Relaxed crystal structures

Li2MgZnAs2 (I-42d), relaxed in r2SCAN:
{"group": "I-42d", "cell": {"a": 6.046, "c": 12.062}, "sites": [["Mg", "4a", 0, 0, 0], ["Zn", "4b", 0, 0, 0.5], ["Li", "8c", 0, 0, 0.2533], ["As", "8d", 0.2597, 0.25, 0.125]]}

Mg9Zn10SnTe20 (I-4), relaxed in r2SCAN:
{"group": "I-4", "cell": {"a": 14.209, "c": 12.536}, "sites": [["Sn", "2a", 0, 0, 0], ["Mg", "8g", 0.3972, 0.7989, -0.0007], ["Mg", "8g", 0.101, 0.2024, 0.2547], ["Mg", "2d", 0, 0.5, 0.75], ["Zn", "8g", 0.3039, 0.0983, -0.0009], ["Zn", "8g", 0.2026, 0.8991, 0.254], ["Zn", "2b", 0, 0, 0.5], ["Zn", "2c", 0, 0.5, 0.25], ["Te", "8g", 0.1706, 0.0511, 0.137], ["Te", "8g", 0.5542, 0.8473, 0.1219], ["Te", "8g", 0.9559, 0.6465, 0.1266], ["Te", "8g", 0.3579, 0.4458, 0.1247], ["Te", "8g", 0.7605, 0.2448, 0.1235]]}

MgZnSe4 (P21/c), relaxed in r2SCAN:
{"group": "P2_1/c", "cell": {"a": 6.384, "b": 6.386, "c": 6.397, "beta": 89.95}, "sites": [["Zn", "2a", 0, 0, 0], ["Mg", "2d", 0.5, 0, 0.5], ["Se", "4e", 0.3873, 0.3963, 0.3953], ["Se", "4e", 0.1019, 0.6104, 0.8907]]}

MgZn2Be2Te5 (C2), relaxed in r2SCAN:
{"group": "I2", "cell": {"a": 9.541, "b": 6.019, "c": 9.392, "beta": 88.83}, "sites": [["Mg", "2a", 0, 0, 0], ["Be", "4c", 0.1959, 0.0006, 0.3969], ["Zn", "4c", 0.4045, -0.0024, 0.8057], ["Te", "4c", 0.1197, 0.2594, 0.2095], ["Te", "4c", 0.2882, 0.2197, 0.5946], ["Te", "2b", 0.5, 0.2768, 0]]}

MgBe2Zn2Po5 (C2), relaxed in r2SCANh:
{"group": "I2", "cell": {"a": 9.857, "b": 6.214, "c": 9.708, "beta": 88.88}, "sites": [["Mg", "2a", 0, 0, 0], ["Be", "4c", 0.196, 0.0015, 0.3966], ["Zn", "4c", 0.4044, -0.0023, 0.8062], ["Po", "4c", 0.1192, 0.2595, 0.209], ["Po", "4c", 0.2889, 0.2205, 0.5946], ["Po", "2b", 0.5, 0.2776, 0]]}

MgZn2Be2Te5 (P-4m2), relaxed in SCAN:
{"group": "P-4m2", "cell": {"a": 4.204, "c": 30.3}, "sites": [["Be", "2g", 0, 0.5, 0.0445], ["Be", "2g", 0, 0.5, 0.8665], ["Zn", "2g", 0, 0.5, 0.2293], ["Zn", "2g", 0, 0.5, 0.6678], ["Mg", "2g", 0, 0.5, 0.4419], ["Te", "1a", 0, 0, 0], ["Te", "2f", 0.5, 0.5, 0.0889], ["Te", "2e", 0, 0, 0.1775], ["Te", "2f", 0.5, 0.5, 0.2807], ["Te", "2e", 0, 0, 0.3836], ["Te", "1c", 0.5, 0.5, 0.5]]}

MgZn2Be2Te5 (I-4m2), relaxed in SCAN:
{"group": "I-4m2", "cell": {"a": 4.206, "c": 90.871}, "sites": [["Be", "4f", 0, 0.5, 0.0148], ["Be", "4f", 0, 0.5, 0.9555], ["Be", "4f", 0, 0.5, 0.0741], ["Zn", "4f", 0, 0.5, 0.894], ["Zn", "4f", 0, 0.5, 0.1403], ["Zn", "4f", 0, 0.5, 0.8255], ["Mg", "4f", 0, 0.5, 0.2112], ["Mg", "2d", 0, 0.5, 0.75], ["Te", "2a", 0, 0, 0], ["Te", "4e", 0, 0, 0.4704], ["Te", "4e", 0, 0, 0.0593], ["Te", "4e", 0, 0, 0.4112], ["Te", "4e", 0, 0, 0.1231], ["Te", "4e", 0, 0, 0.3426], ["Te", "4e", 0, 0, 0.1917], ["Te", "4e", 0, 0, 0.2694]]}

MgZn2Be2Te5 (I-4m2), relaxed in r2SCAN:
{"group": "I-4m2", "cell": {"a": 4.215, "c": 91.349}, "sites": [["Be", "4f", 0, 0.5, 0.0148], ["Be", "4f", 0, 0.5, 0.9555], ["Be", "4f", 0, 0.5, 0.0741], ["Zn", "4f", 0, 0.5, 0.8939], ["Zn", "4f", 0, 0.5, 0.1404], ["Zn", "4f", 0, 0.5, 0.8253], ["Mg", "4f", 0, 0.5, 0.2113], ["Mg", "2d", 0, 0.5, 0.75], ["Te", "2a", 0, 0, 0], ["Te", "4e", 0, 0, 0.4704], ["Te", "4e", 0, 0, 0.0593], ["Te", "4e", 0, 0, 0.4112], ["Te", "4e", 0, 0, 0.1232], ["Te", "4e", 0, 0, 0.3424], ["Te", "4e", 0, 0, 0.1919], ["Te", "4e", 0, 0, 0.2693]]}
